Relaxed structures from a DFT study of the gas-phase ligand exchange MoCl5 + AlI3 → MoCl4I + AlClI2

They can include metastable forms and fragments. Learned potentials proposed many of the starting structures.

A free molecule (4 Cl, 1 I and 1 Mo atoms, doublet), relaxed in ωB97X-D3(BJ):
6
pbc="F F F"
Mo -0.06 0.08 0.037
Cl 1.727 1.485 -0.192
Cl 0.016 0.337 2.233
Cl -1.798 -1.385 0.267
Cl -1.227 1.282 -1.403
I 1.342 -1.799 -0.942

The products' complex (1 Al, 5 Cl, 3 I and 1 Mo atoms, doublet), relaxed in ωB97X-D3(BJ):
10
pbc="F F F"
Mo 0.338 1.115 0.792
Cl 0.478 0.343 -1.625
Cl 0.109 1.573 2.956
Cl -0.755 -1.207 1.099
Cl -1.746 1.651 0.204
Cl 2.197 -0.101 0.993
Al -0.496 -1.596 -1.074
I -2.686 -1.703 -2.154
I 1.437 3.322 0.199
I 1.125 -3.399 -1.39

An intermediate (1 Al, 5 Cl, 3 I and 1 Mo atoms, doublet), relaxed in ωB97X-D3(BJ):
10
pbc="F F F"
Mo -0.076 0.824 1.216
Cl 0.305 3.016 1.426
Cl -0.501 0.501 3.374
Cl 0.382 1.04 -1.29
Cl 2.059 0.185 1.252
Cl -2.194 0.995 0.539
Al 0.106 -1.132 -1.709
I -1.84 -1.413 -3.162
I -0.509 -1.92 0.676
I 2.268 -2.096 -2.323

An intermediate (1 Al, 5 Cl, 3 I and 1 Mo atoms, doublet), relaxed in ωB97X-D3(BJ):
10
pbc="F F F"
Mo 1.355 0.572 -0.042
Cl 2.121 2.21 -1.354
Cl -0.9 0.74 -1.238
Cl 3.26 0.321 1.074
Cl 1.668 -1.084 -1.502
Cl 0.329 1.881 1.442
Al -1.894 -0.793 0.037
I -3.526 0.318 1.48
I 0.143 -1.486 1.474
I -2.555 -2.679 -1.371
